Relaxed structures: Cr3Al on amorphous Al2O3

The learned potential PET-MAD made the oxide and the electrode by melting and quenching. DFT then relaxed the atoms toward forces of 0.1 eV/Å.

A periodic stack of oxide and electrode (Al81Cr70O87), relaxed in r2SCAN:
238
Lattice="10.5 0 0 0 10.5 0 0 0 27.1113" pbc="T T T"
O 7.71 8.236 0.103
O 10.227 9.996 0.094
Al 10.066 3.12 0.534
O 2.035 5.766 0.599
O 7.082 5.519 0.666
Al 0.389 6.128 0.831
O 1.358 3.002 1.137
O 4.482 1.476 1.244
O 4.241 4.387 1.221
O 9.217 1.705 1.318
O 2.585 9.334 1.399
O 6.656 3.075 1.469
O 9.999 4.717 1.471
Al 5.075 10.168 1.538
O 6.851 10.486 1.524
Al 10.064 0.169 1.742
Al 7.514 1.575 1.808
Al 7.42 8.775 1.824
Al 2.966 5.348 1.998
O 5.633 8.401 1.989
Al 4.986 2.976 2.068
O 0.388 7.407 2.105
O 0.998 0.846 2.415
Al 7.084 5.664 2.448
Al 1.945 8.127 2.513
O 9.099 9.367 2.503
O 7.911 7.223 2.693
O 3.226 6.972 2.751
Al 2.568 0.157 2.929
Al 1.502 2.703 2.893
Al 9.672 4.508 3.21
O 4.325 10.282 3.193
O 7.951 4.371 3.299
Al 4.867 7.441 3.273
Al 9.516 7.64 3.339
O 2.254 4.463 3.381
O 5.585 5.83 3.369
O 7.568 1.656 3.536
O 2.81 1.805 3.67
O 10.478 3.064 3.773
O 5.427 3.201 3.764
O 1.716 9.291 3.85
O 9.835 5.969 4.061
Al 7.217 3.218 4.449
Al 4.986 4.578 4.837
O 4.915 8.309 4.812
Al 5.027 10.088 4.832
O 9.804 0.379 4.966
Al 8.046 0.751 4.976
O 9.98 8.109 5.042
Al 0.472 9.547 5.14
Al 2.449 4.949 5.225
Al 10.229 2.126 5.312
O 6.632 10.4 5.33
Al 2.934 1.987 5.447
O 3.938 5.965 5.395
O 8.483 2.44 5.632
O 3.575 3.602 5.617
O 6.542 4.419 5.669
Al 10.105 6.388 5.78
O 3.777 0.43 5.859
O 1.293 2.082 5.972
O 1.115 5.609 6.016
Al 4.653 7.323 6.281
O 1.347 9.606 6.631
O 8.848 5.812 6.934
Al 7.082 5.298 7.134
O 6.183 6.914 7.056
Al 3.033 9.982 7.223
O 3.739 8.367 7.306
Al 0.644 8.92 8.152
Al 6.77 2.562 8.709
Al 9.242 6.048 8.769
Al 6.559 7.563 8.787
Al 7.261 10.267 8.797
Cr 3.14 7.963 9.232
Al 9.911 2.971 9.258
Al 1.779 4.531 9.35
Al 3.969 3.04 9.369
Cr 1.214 6.928 9.439
Cr 6.112 4.918 9.528
Al 2.638 0.331 9.639
Cr 9.059 8.687 9.611
Al 10.435 0.513 9.728
Cr 3.825 5.89 9.946
Al 5.024 9.795 10.228
Cr 8.2 1.344 10.511
Cr 7.917 3.943 10.487
Cr 1.568 2.486 10.742
Cr 1.053 8.914 10.676
Cr 10.275 4.914 10.847
Cr 7.693 6.443 10.815
Cr 5.182 7.293 10.969
Cr 5.758 2.469 11.119
Cr 9.857 7.356 11.138
Cr 7.317 8.722 11.145
Cr 2.215 6.503 11.449
Cr 3.062 8.982 11.611
Cr 6.627 0.444 11.804
Cr 3.877 1.176 11.804
Cr 9.68 2.382 11.789
Al 3.43 4.031 11.752
Cr 1.391 0.62 11.92
Cr 9.428 10.074 11.937
Al 5.971 4.921 12.02
Cr 0.924 3.765 12.508
Cr 8.673 5.002 12.491
Cr 7.251 2.855 12.675
Cr 5.053 9.083 12.747
Cr 4.117 6.501 12.78
Cr 0.758 8.889 12.989
Al 0.438 6.169 13.24
Cr 8.839 7.739 13.162
Cr 6.726 6.955 13.252
Cr 8.327 1.07 13.484
Cr 5.316 1.067 13.554
Cr 2.785 2.358 13.629
Cr 7.128 9.5 13.678
Cr 0.469 1.162 13.844
Cr 4.866 3.426 13.847
Cr 2.611 5.034 14.004
Al 3.064 10.244 14.004
Cr 9.136 3.303 14.233
Cr 2.466 7.658 14.276
Cr 6.989 4.498 14.513
Cr 9.465 9.827 14.517
Cr 0.729 3.516 14.846
Cr 8.889 6.001 14.752
Cr 4.978 7.991 14.843
Cr 4.831 5.698 14.982
Cr 6.778 2.05 15.124
Cr 10.384 7.797 15.162
Cr 7.714 8.19 15.404
Cr 1.109 9.803 15.604
Cr 4.288 1.643 15.685
Cr 5.511 9.997 15.654
Cr 2.092 1.448 15.871
Cr 9.649 1.619 15.907
Cr 3.094 3.975 15.864
Cr 0.878 5.739 15.901
Cr 7.813 0.258 16.042
Cr 6.823 6.185 16.141
Cr 2.98 6.705 16.301
Cr 9.319 4.506 16.483
Cr 3.461 9.434 16.534
Cr 5.476 3.682 16.56
Cr 7.772 2.956 16.818
Cr 1.036 3.237 17.005
Cr 5.284 7.659 17.027
Cr 9.555 9.412 16.957
Cr 9.22 6.86 17.118
Cr 1.2 8.058 17.159
Cr 4.406 5.503 17.545
Al 5.954 1.242 17.651
Al 0.772 0.641 17.817
Al 7.293 8.861 17.831
Al 3.383 2.639 18.007
Cr 0.406 5.846 18.136
Cr 9.92 3.244 18.246
Al 8.618 0.919 18.356
Al 6.925 5.052 18.362
Al 3.359 7.715 18.72
Al 10.06 8.217 19.065
O 10.201 4.487 19.57
Al 3.727 4.736 19.737
O 2.978 3.086 19.907
O 7.259 5.096 20.233
Al 6.984 1.28 20.449
O 3.822 8.314 20.462
Al 8.826 4.341 20.654
O 6.861 9.837 20.742
O 9.593 8.112 20.84
O 8.518 2.634 21.064
O 1.53 6.683 21.083
Al 5.356 8.942 21.195
O 0.848 1.358 21.422
Al 2.177 2.612 21.379
O 4.342 5.081 21.373
Al 6.003 5.7 21.354
Al 8.31 9.159 21.461
O 5.943 1.802 21.702
O 6.123 7.419 21.716
Al 10.485 6.866 21.782
Al 2.765 7.673 21.753
Al 9.671 1.668 21.937
O 9.677 5.268 21.981
O 9.063 0.062 22.375
O 3.051 1.451 22.399
O 1.947 4.058 22.507
O 1.877 9.027 22.53
Al 1.753 0.287 22.606
O 4.819 9.891 22.571
Al 4.721 1.65 22.899
O 8.07 8.376 23.041
Al 0.274 4.346 23.061
Al 3.519 4.892 23.112
O 6.544 5.421 23.069
O 3.437 6.797 23.131
O 10.147 2.713 23.281
O 4.667 3.439 23.42
Al 6.801 7.192 23.505
O 0.229 7.12 23.595
Al 6.223 3.984 24.043
Al 8.682 9.835 23.986
O 0.984 0.035 24.188
O 7.586 2.867 24.2
Al 1.106 8.659 24.172
Al 5.394 9.771 24.197
O 5.451 8.009 24.457
O 4.843 0.95 24.608
O 10.08 4.763 24.641
O 7.062 10.222 24.56
Al 9.375 3.04 24.896
O 3.39 5.279 24.938
Al 9.585 6.434 24.889
Al 3.881 7.061 24.929
O 9.802 8.894 25
O 9.102 0.992 25.087
Al 7.334 1.358 25.109
O 7.782 6.651 25.053
O 2.524 8.392 25.405
Al 0.272 0.586 25.754
O 5.913 4.337 25.763
O 0.4 2.45 26.041
O 3.625 2.883 26.265
Al 4.752 1.419 26.435
Al 4.237 4.721 26.418
O 2.013 0.597 26.491
O 6.488 1.863 26.502
O 8.708 3.516 26.533
O 4.874 6.592 26.463
Al 6.686 6.792 26.564
O 10.102 6.907 26.57
Al 9.368 8.539 26.681
Al 2.069 2.342 26.787
Al 2.868 9.574 26.769
O 4.57 10.059 26.824
Al 7.038 3.788 27.015

A periodic stack of oxide and electrode (Al81Cr70O87), relaxed in r2SCAN:
238
Lattice="10.5 0 0 0 10.5 0 0 0 27.183" pbc="T T T"
O 6.249 3.522 0.192
O 9.091 4.495 0.212
Al 2.927 5.808 0.292
Al 5.783 1.824 0.425
O 6.503 6.03 0.368
Al 0.279 0.444 0.472
O 4.01 1.366 0.574
O 2.868 4.114 0.605
Al 3.538 10.121 0.775
Al 2.681 2.498 0.914
O 1.714 9.815 0.859
O 1.073 6.096 1.019
Al 1.193 7.914 1.141
Al 7.544 4.812 1.173
Al 5.753 7.533 1.191
O 9.8 8.23 1.251
Al 10.189 5.191 1.46
O 4.167 6.58 1.559
O 4.911 9.355 1.613
O 10.144 1.214 1.922
O 6.189 1.347 2.09
O 8.745 5.946 2.195
O 2.322 2.274 2.649
O 8.047 9.926 2.571
Al 6.267 10.054 2.623
O 0.275 4.105 2.7
O 6.719 7.732 2.653
O 7.203 4.138 2.775
O 1.993 7.829 2.788
Al 8.808 8.291 2.842
Al 0.551 2.39 2.923
Al 3.346 6.629 3.156
Al 6.532 2.611 3.315
Al 9.226 0.487 3.458
O 2.727 5.054 3.705
O 10.16 9.311 3.709
Al 8.084 5.494 3.844
Al 3.066 3.247 4.031
O 7.87 1.793 4.135
O 4.945 2.973 4.149
Al 1.075 8.408 4.223
O 10.444 1.512 4.31
O 8.539 7.329 4.347
O 5.964 9.633 4.292
Al 0.817 4.993 4.363
Al 6.22 7.664 4.429
O 4.367 7.389 4.457
O 9.472 4.817 4.753
O 6.559 5.853 4.835
O 1.488 3.415 4.989
O 0.89 6.76 4.95
O 2.312 9.219 5.213
O 3.263 1.606 5.436
Al 0.555 2.165 5.813
Al 4.81 2.306 5.848
Al 3.61 8.158 5.865
O 8.386 0.125 6.017
Al 7.91 1.961 5.965
Al 6.452 10.027 5.952
Al 8.577 7.619 6.099
O 6.924 8.282 6.134
Al 2.667 0.159 6.248
O 6.176 1.296 6.242
O 7.442 3.754 6.262
Al 6.112 4.974 6.374
O 0.895 0.58 6.544
Al 9.191 4.503 6.486
O 4.496 9.58 6.595
O 9.585 2.683 6.672
O 10.138 8.393 6.671
O 4.662 3.816 6.766
Al 0.909 6.806 6.838
O 0.459 5.041 6.892
O 2.69 7.123 6.941
Al 9.807 10.193 7.04
O 8.647 6.154 7.093
Al 5.637 6.811 8.304
Al 4.075 9.919 8.426
Al 3.837 3.956 8.473
Cr 1.569 0.554 8.629
Cr 1.142 4.534 8.619
Cr 9.947 2.211 8.799
Al 8.872 6.258 8.932
Cr 2.819 7.024 8.905
Cr 0.339 8.613 8.958
Cr 6.279 4.538 9.347
Al 7.036 9.206 9.294
Cr 9.23 0.225 9.385
Al 7.265 2.045 9.589
Cr 1.664 2.392 9.706
Cr 0.862 6.672 9.899
Cr 4.809 8.365 10.248
Cr 2.435 8.93 10.201
Cr 10.363 4.419 10.332
Cr 4.544 5.782 10.293
Cr 9.214 8.556 10.344
Cr 3.396 0.789 10.49
Cr 2.421 4.665 10.546
Cr 6.916 6.691 10.525
Cr 8.035 4.363 10.574
Cr 0.547 0.338 10.759
Cr 5.692 0.406 10.848
Cr 4.827 3.09 10.794
Cr 9.452 2.3 11.025
Cr 8.175 0.278 11.41
Cr 9.128 6.515 11.525
Cr 2.907 7.076 11.605
Cr 6.997 8.615 11.798
Al 0.631 8.174 11.976
Cr 6.194 4.639 12.079
Cr 2.863 2.377 12.189
Cr 7.016 2.415 12.188
Cr 0.934 5.341 12.22
Cr 5.342 6.904 12.332
Cr 0.702 2.953 12.391
Cr 4.633 9.2 12.372
Cr 3.642 5.077 12.523
Al 2.287 10.235 12.557
Cr 4.734 1.014 12.753
Cr 8.965 4.282 12.761
Cr 10.055 0.323 12.918
Cr 8.864 8.674 13.156
Cr 6.889 10.432 13.261
Cr 7.532 6.38 13.37
Cr 4.864 3.355 13.475
Cr 8.868 2.158 13.748
Cr 10.03 6.532 13.78
Cr 3.637 7.772 13.895
Cr 1.947 6.33 14.119
Cr 1.23 1.437 14.277
Cr 2.535 3.908 14.31
Cr 6.383 8.124 14.304
Cr 7.048 4.109 14.382
Cr 6.37 1.778 14.549
Cr 4.883 5.703 14.521
Cr 0.329 4.193 14.629
Al 0.548 9.006 14.563
Cr 3.027 9.765 14.907
Cr 5.281 10.014 15.02
Al 3.753 1.652 15.082
Cr 8.205 10.379 15.22
Cr 8.604 7.907 15.251
Cr 8.72 5.117 15.394
Cr 6.619 6.228 15.859
Cr 0.118 6.748 15.934
Al 10.11 1.832 16.131
Cr 5.218 3.498 16.097
Cr 7.641 2.451 16.23
Cr 2.339 5.702 16.286
Cr 4.551 7.689 16.308
Cr 1.743 0.423 16.353
Cr 2.023 3.172 16.379
Cr 2.12 8.227 16.543
Cr 5.993 1.049 16.794
Al 6.781 8.974 16.835
Al 10.178 9.31 17.002
Al 10.427 4.431 17.234
Cr 4.518 5.191 17.232
Al 3.927 10.113 17.325
Cr 3.773 2.344 17.512
Al 8.672 6.7 17.5
Al 7.189 4.505 17.717
Al 8.262 0.574 17.902
Cr 3.355 7.376 18.128
Al 0.839 6.799 18.274
Al 6.142 6.851 18.327
Al 1.391 1.995 18.449
Al 2.568 4.514 18.642
Al 5.92 2.442 18.823
Al 10.064 0.267 19.861
O 0.495 1.842 20.028
O 3.512 8.134 19.968
O 6.484 7.053 20.134
O 2.145 4.739 20.375
O 0.519 9.294 20.393
Al 6.113 4.667 20.487
O 5.856 2.862 20.594
Al 0.671 5.937 20.76
Al 4.839 7.327 20.845
Al 2.081 8.67 20.878
O 4.626 5.519 21.103
O 9.586 6.978 21.064
Al 7.842 6.79 21.323
O 9.087 10.487 21.293
Al 0.532 2.82 21.59
Al 9.589 8.783 21.603
Al 3.312 4.339 21.716
O 1.742 7.115 21.697
O 6.713 0.474 21.945
O 7.235 5.208 21.905
O 0.169 4.622 21.989
O 5.204 8.538 22.04
O 2.232 2.829 22.077
Al 5.724 1.928 22.229
O 7.92 8.249 22.303
O 2.483 9.67 22.343
Al 8.369 1.173 22.565
O 9.871 2.1 22.623
O 4.532 3.33 22.796
Al 6.827 9.492 22.911
O 4.373 0.806 23.004
O 7.201 2.61 23.045
O 10.412 9.018 23.147
Al 4.189 9.462 23.124
Al 3.184 2.04 23.339
O 3.043 5.267 23.286
Al 2.273 6.803 23.325
Al 7.282 4.288 23.472
Al 1.238 10.106 23.563
Al 10.457 4.923 23.71
O 8.116 0.047 24.028
O 0.693 6.514 24.124
O 3.321 8.005 24.094
O 1.71 1.177 24.151
O 8.781 4.76 24.328
O 5.69 9.362 24.296
Al 4.151 4.424 24.405
Al 10.4 8.043 24.63
O 5.983 4.622 24.681
O 3.213 2.976 24.93
O 0.51 3.867 25.08
O 1.231 9.195 25.155
Al 1.569 2.482 25.373
Al 8.215 0.733 25.637
O 9.152 7.693 25.69
Al 2.779 8.537 25.669
O 8.869 2.249 25.819
Al 9.338 3.834 25.786
O 4.06 5.469 25.993
Al 5.799 9.619 26
O 4.033 9.58 26.326
O 6.515 0.715 26.398
Al 5.686 4.946 26.427
O 9.328 10.288 26.749
O 1.338 1.815 27.015
O 2.413 7.498 26.962
Al 8.688 8.608 27.046
O 6.821 8.6 27.095

A periodic stack of oxide and electrode (Al81Cr70O87), relaxed in r2SCAN:
238
Lattice="10.5 0 0 0 10.5 0 0 0 27.4457" pbc="T T T"
O 2.95 0.496 0.03
O 7.023 4.237 0.169
O 10.302 7.583 0.232
O 6.061 10.405 0.291
Al 5.321 4.252 0.389
Al 5.946 8.692 0.429
O 0.522 1.676 0.739
Al 2.529 5.456 0.847
O 7.676 8.252 0.822
Al 0.723 3.482 0.861
Al 5.906 1.424 1.03
O 4.326 8.383 1.128
O 1.29 9.378 1.35
O 2.388 3.749 1.504
Al 8.03 3.682 1.455
O 7.597 1.891 1.656
O 9.772 3.964 1.752
Al 1.147 0.542 1.994
O 1.802 6.521 2.039
Al 0.542 7.805 2.07
O 4.949 4.308 2.165
O 4.913 1.669 2.493
O 6.16 7.102 2.547
Al 3.585 3.029 2.621
O 9.44 6.948 2.65
Al 7.843 7.809 2.668
Al 8.367 0.743 2.827
O 2.479 1.257 2.843
O 7.683 4.792 2.776
Al 4.553 7.898 2.798
O 10.156 0.57 2.993
Al 6.049 5.373 3.075
O 7.767 9.579 3.131
Al 9.53 5.183 3.31
Al 3.958 0.509 3.4
O 3.747 6.691 3.761
O 4.542 9.379 3.785
O 0.77 4.989 3.904
Al 1.928 6.408 3.915
O 1.03 8.031 3.904
O 3.204 3.575 4.263
O 8.228 1.362 4.457
Al 10.15 0.897 4.822
O 5.897 5.614 4.783
O 7.721 7.601 4.761
O 0.104 2.594 5.043
O 8.81 4.96 5.015
Al 7.826 9.342 4.96
O 4.067 0.936 5.093
Al 1.491 3.791 5.209
Al 0.51 8.839 5.434
O 9.462 9.759 5.394
O 1.233 0.037 5.462
Al 7.466 6.011 5.548
Al 4.264 6.214 5.539
O 2.41 5.979 5.648
Al 4.822 9.678 5.632
Al 4.1 3.081 5.751
O 6.546 10.302 5.787
Al 7.208 1.625 5.913
Al 9.499 3.654 6.072
Al 2.629 0.787 6.211
O 5.811 2.698 6.164
O 4.636 7.896 6.282
O 2.53 2.531 6.434
O 0.464 4.53 6.595
O 4.391 4.693 6.567
O 0.587 7.702 6.716
O 8.405 2.53 6.796
Al 1.223 6.103 7.015
O 3.606 10.01 6.989
O 7.136 5.424 7.169
Al 5.878 4.135 7.429
Al 4.085 8.583 8
Al 8.552 8.322 8.911
Cr 6.914 5.948 9.087
Al 4.216 2.13 9.243
Al 4.372 6.086 9.357
Al 1.65 5.112 9.529
Cr 6.159 7.921 9.619
Al 1.551 8 9.691
Al 9.551 6.112 9.771
Cr 5.577 4.024 9.999
Al 2.792 10.469 9.988
Cr 5.429 10.345 10.449
Al 9.064 1.628 10.627
Cr 4.083 8.365 10.562
Cr 1.833 2.268 10.696
Cr 7.739 9.845 10.711
Cr 6.557 2.06 10.823
Cr 3.721 4.114 10.979
Cr 10.216 4.032 11.129
Al 7.74 4.486 11.113
Cr 9.849 8.473 11.125
Cr 0.465 10.353 11.121
Cr 7.615 7.185 11.184
Cr 2.948 6.42 11.384
Cr 4.523 1.699 11.644
Cr 0.715 6.484 11.605
Cr 5.55 6.023 11.832
Cr 1.69 4.249 11.984
Cr 6.144 8.645 12.141
Cr 2.05 8.763 12.116
Cr 0.478 2.007 12.296
Cr 2.631 0.505 12.527
Cr 7.007 0.594 12.528
Cr 9.2 6.415 12.524
Cr 5.701 3.787 12.68
Cr 9.335 0.223 12.864
Cr 8.229 2.709 13.025
Cr 4.511 9.897 12.967
Cr 4.109 7.395 13.095
Cr 8.307 8.751 13.225
Cr 10.103 4.46 13.255
Al 3.546 4.946 13.439
Cr 0.126 8.532 13.398
Cr 2.539 2.543 13.587
Cr 7.629 5.085 13.61
Cr 1.47 6.524 13.678
Cr 5.484 1.697 13.777
Cr 6.876 7.166 14.087
Cr 1.208 0.209 14.215
Cr 2.581 8.896 14.443
Cr 10.421 2.151 14.562
Cr 6.763 10.048 14.678
Cr 5.362 5.594 14.822
Cr 1.544 4.36 14.912
Cr 5.072 8.407 14.871
Cr 7.945 1.632 15.023
Al 9.594 6.561 15.045
Cr 6.714 3.51 15.062
Cr 4.257 3.159 15.154
Cr 3.052 6.737 15.316
Al 9.379 9.99 15.339
Cr 3.95 0.368 15.372
Cr 9.184 3.925 15.442
Cr 2.153 2.043 15.923
Cr 0.761 8.301 15.919
Cr 7.507 5.626 16.09
Cr 7.761 8.157 16.162
Cr 5.765 1.639 16.385
Cr 3.322 4.708 16.421
Cr 1.461 10.262 16.485
Cr 10.09 1.591 16.557
Cr 5.328 6.835 16.62
Cr 3.335 8.472 16.822
Al 5.757 9.547 16.91
Cr 0.636 3.572 16.995
Al 1.229 6.099 17.049
Cr 5.579 4.308 17.148
Cr 7.739 0.666 17.377
Cr 7.733 3.209 17.365
Cr 9.512 7.654 17.632
Cr 3.604 0.103 17.706
Cr 3.941 2.367 17.668
Cr 9.844 10.061 17.836
Al 9.388 5.113 17.868
Al 1.486 1.478 18.427
Al 7.129 6.46 18.404
Al 1.369 8.594 18.512
Al 2.446 4.175 18.757
Al 7.621 8.991 18.752
Cr 5.637 0.461 18.942
Al 9.418 2.227 18.856
Cr 6.037 2.457 18.868
Al 4.828 8.099 18.858
Al 7.819 4.102 20.152
O 2.349 5.116 20.419
O 1.534 8.126 20.398
O 9.218 2.991 20.506
O 4.26 7.865 20.625
Al 2.771 6.853 20.685
O 6.343 3.067 20.752
O 5.717 10.313 20.822
Al 8.983 6.957 21.062
Al 6.583 1.285 21.329
O 7.927 5.503 21.406
O 1.217 2.509 21.454
Al 1.372 9.516 21.456
O 0.046 0.152 21.628
Al 4.462 9.384 21.578
O 2.936 10.381 21.572
Al 9.973 1.978 21.733
O 8.432 8.463 21.749
Al 2.137 4.005 21.802
O 8.214 1.008 21.923
O 3.573 2.958 21.907
Al 2.559 1.512 22.133
Al 5.246 3.435 22.339
O 5.188 5.266 22.323
Al 8.989 9.98 22.253
O 2.756 6.686 22.49
O 10.149 6.652 22.612
O 5.543 1.55 22.74
Al 6.978 5.34 22.938
O 6.979 3.569 23.143
Al 4.529 6.711 23.237
O 4.593 8.72 23.243
O 1.26 8.88 23.171
O 9.933 2.782 23.336
Al 1.249 7.115 23.299
O 1.879 4.159 23.604
O 1.712 1.151 23.719
O 6.38 6.805 23.775
O 9.428 10.192 24.021
Al 8.422 3.228 24.11
O 4.8 3.504 24.33
O 8.489 5.034 24.321
Al 9.442 6.457 24.287
Al 0.758 10.196 24.251
Al 5.787 2.054 24.401
Al 1.012 2.688 24.465
Al 3.315 4.292 24.751
O 3.793 6.073 24.808
Al 4.83 9.702 24.777
O 0.597 6.649 24.923
O 6.695 9.551 24.896
O 7.509 1.823 24.956
Al 6.879 7.767 25.106
Al 8.12 0.157 25.178
O 4.642 0.91 25.169
O 8.598 7.608 25.462
O 10.376 2.107 25.686
O 2.556 2.961 25.718
O 3.754 8.853 25.855
O 1.057 9.949 25.977
Al 4.029 7.056 26.352
Al 3.625 1.698 26.463
O 5.814 7.508 26.47
Al 0.061 0.758 26.742
Al 0.822 6.609 26.663
O 9.014 10.241 26.697
O 2.364 7.313 27.048
Al 8.939 8.456 27.083
Al 2.503 9.309 27.205
O 1.059 4.97 27.261
O 4.927 2.553 27.398
O 4.08 5.447 27.359

A periodic stack of oxide and electrode (Al81Cr70O87), relaxed in r2SCAN:
238
Lattice="10.5 0 0 0 10.5 0 0 0 28.1778" pbc="T T T"
Al 3.753 1.512 0.129
O 4.658 3.031 0.071
O 8.027 9.915 0.131
Al 9.39 5.547 0.385
O 5.768 7.797 0.372
O 5.146 0.228 0.497
O 8.837 3.811 0.51
Al 2.167 5.879 0.469
Al 6.223 3.508 0.688
Al 4.513 9.071 0.655
Al 9.791 9.87 0.825
O 9.939 1.086 0.878
Al 6.811 0.357 1.008
O 8.269 6.636 0.997
O 0.479 5.508 1.096
O 7.157 2.076 1.163
O 1.242 9.767 1.249
O 2.57 7.46 1.251
Al 1.274 1.313 1.49
Al 9.059 2.409 1.639
O 5.841 5.064 1.603
Al 6.679 6.7 1.551
O 3.103 1.607 1.964
O 2.642 4.918 2.05
O 0.441 2.875 2.171
O 9.584 9.036 2.398
O 4.152 9.216 2.405
Al 0.961 4.529 2.547
Al 4.305 5.049 2.603
O 6.885 10.089 2.651
Al 3.157 7.816 2.846
Al 0.742 9.481 2.975
O 7 7.398 3.202
O 0.826 0.67 3.293
O 8.63 2.034 3.309
Al 8.05 8.86 3.26
O 4.397 6.657 3.351
Al 3.669 2.274 3.518
Al 5.283 10 3.563
O 4.542 3.807 3.745
O 5.223 1.252 3.838
O 1.705 8.225 3.761
Al 0.364 2.291 3.994
O 0.003 4.419 4.04
Al 7.035 1.882 4.147
O 2.135 2.819 4.361
Al 5.718 7.214 4.518
O 5.367 8.861 4.827
O 8.681 9.32 4.829
O 6.795 3.416 4.898
O 2.134 5.829 5.224
Al 1.539 7.441 5.442
O 10.264 1.68 5.569
Al 5.333 4.166 5.576
Al 10.195 5.141 5.645
O 5.912 5.893 5.649
O 10.283 6.967 5.641
O 7.604 1.271 5.74
Al 2.354 4.139 5.676
Al 9.084 0.353 5.762
Al 9.192 8.236 6.215
O 3.862 3.731 6.334
O 8.598 4.796 6.336
Al 7.779 3.083 6.447
O 1.877 8.803 6.405
O 0.775 3.961 6.59
O 7.695 7.542 6.771
O 9.896 9.742 6.896
Al 7.151 5.755 7.095
Al 0.13 2.41 7.187
O 6.405 3.911 7.287
O 8.925 2.43 7.735
Al 1.118 9.721 7.663
O 1.198 1.18 7.919
Al 7.209 8.128 8.442
Al 2.264 6.675 9.009
Al 5.932 3.862 9.061
Al 6.38 0.089 9.397
Al 2.399 1.434 9.36
Al 10.149 5.172 9.403
Cr 0.128 7.878 9.542
Al 8.415 2.246 9.559
Al 4.398 8.084 9.631
Cr 0.06 0.364 9.911
Cr 6.424 6.203 9.911
Cr 2.163 9.252 10.134
Cr 8.628 7.047 10.209
Cr 4.204 5.455 10.269
Cr 8.46 9.452 10.267
Al 1.873 4.504 10.566
Cr 4.131 0.106 10.658
Cr 8.061 4.651 10.815
Cr 5.922 2.145 10.879
Cr 6.546 8.289 10.982
Cr 3.868 2.824 11.111
Cr 10.41 2.994 11.083
Cr 0.121 8.902 11.373
Cr 2.35 7.216 11.541
Cr 9.144 0.642 11.57
Cr 1.303 0.959 11.603
Cr 10.218 6.413 11.699
Cr 4.914 6.744 11.863
Al 6.621 0.036 12.146
Cr 4.345 9.034 12.171
Cr 7.875 2.552 12.333
Al 5.907 4.282 12.296
Cr 7.463 6.372 12.436
Cr 3.464 5.099 12.469
Cr 4.068 1.178 12.728
Cr 9.334 4.261 12.718
Cr 8.671 8.466 12.715
Cr 2.234 9.517 12.7
Cr 1.774 3.21 12.841
Cr 1.21 5.517 13.146
Al 10.21 1.963 13.453
Cr 0.677 7.767 13.527
Cr 6.061 8.278 13.524
Cr 0.032 10.004 13.48
Cr 6.213 2.062 13.837
Cr 3.85 3.306 13.933
Cr 2.028 0.993 14.084
Cr 9.458 6.344 14.1
Cr 3.244 7.333 14.082
Cr 5.401 5.934 14.256
Al 8.241 0.111 14.362
Cr 5.738 10.295 14.55
Cr 7.568 4.79 14.555
Cr 3.653 9.638 14.679
Cr 10.389 4.107 14.898
Cr 2.627 4.961 14.864
Cr 7.636 7.483 15.031
Cr 8.413 2.737 15.073
Cr 1.523 9.119 15.31
Cr 4.227 1.524 15.449
Cr 5.498 3.821 15.499
Cr 9.686 8.595 15.54
Cr 1.645 2.72 15.556
Cr 1.159 6.492 15.588
Cr -0.001 0.806 15.69
Cr 5.145 8.074 15.718
Cr 6.702 1.482 16.109
Cr 9.2 5.769 16.233
Cr 4.347 6.132 16.267
Cr 2.466 0.505 16.47
Cr 7.008 9.377 16.464
Cr 6.695 6.052 16.643
Cr 3.318 3.694 16.782
Cr 8.949 0.127 17.014
Cr 3.031 8.438 17.02
Cr 7.176 3.58 17.084
Cr 4.871 10.196 17.059
Cr 9.136 2.624 17.341
Al 0.678 4.447 17.402
Cr 0.983 1.831 17.623
Cr 4.678 2.066 17.567
Cr 0.384 7.213 17.625
Cr 0.669 9.652 17.641
Al 8.477 7.844 17.758
Al 2.617 6.125 18.048
Al 5.338 7.695 18.276
Al 5.198 4.725 18.363
Al 7.014 1.059 18.452
Al 8.544 5.063 18.556
Al 2.888 0.188 18.851
Al 2.729 3.248 19.11
Cr 1.442 8.351 19.06
Al 9.797 0.618 19.295
O 9.003 5.214 20.259
Al 10.006 6.828 20.445
Al 5.223 6.055 20.748
O 2.833 3.945 20.751
O 0.662 8.255 20.801
O 9.569 0.283 21.124
O 0.655 5.623 21.343
Al 10.018 4.259 21.36
O 0.493 2.806 21.507
O 8.733 7.718 21.549
Al 2.343 5.407 21.875
O 6.62 5.991 21.861
Al 2.445 2.713 21.987
O 3.872 6.369 21.958
Al 9.096 9.343 22.096
Al 0.104 1.247 22.226
Al 1.416 8.546 22.299
O 3.058 9.15 22.398
O 1.849 1.04 22.475
Al 7.228 7.498 22.731
O 4.095 1.998 22.785
O 9.028 4.052 22.817
Al 3.405 0.329 22.888
Al 7.435 4.855 23.008
O 2.274 4.082 23.123
O 0.113 9.493 23.132
O 1.812 7.053 23.16
O 7.706 9.318 23.224
Al 3.839 7.72 23.284
O 5.595 8.138 23.302
O 6.41 3.677 23.631
O 9.731 1.655 23.703
O 7.878 6.325 23.996
Al 5.349 2.432 24.062
Al 6.118 9.712 24.208
O 4.4 10.367 24.225
Al 10.025 3.423 24.346
O 6.652 1.053 24.46
Al 1.071 6.415 24.637
O 10.341 5.17 24.678
Al 8.384 1.256 24.799
Al 2.645 3.862 24.809
Al 0.088 9.475 24.93
O 10.358 7.691 25.104
O 3.417 8.016 25.086
O 2.494 5.544 25.186
O 1.348 2.744 25.288
O 4.295 3.414 25.33
Al 9.008 6.469 25.354
O 8.799 2.817 25.65
O 9.051 10.241 25.561
O 1.473 10.275 25.577
Al 3.878 9.697 25.861
O 5.725 9.167 25.97
Al 1.922 1.331 26.273
O 5.15 6.222 26.256
Al 3.325 6.626 26.299
O 7.879 7.655 26.327
O 3.662 0.92 26.511
Al 6.141 7.596 26.69
Al 4.814 4.37 26.82
O 9.09 5.423 26.814
Al 8.302 3.865 26.943
Al 8.666 9.098 26.876
O 6.599 4.072 27.204
O 1.718 6.987 27.182
O 3.325 9.045 27.538
O 3.421 5.226 27.596
O 10.287 8.872 27.622
O 1.89 1.665 28.011
Al 1.647 8.527 28.088
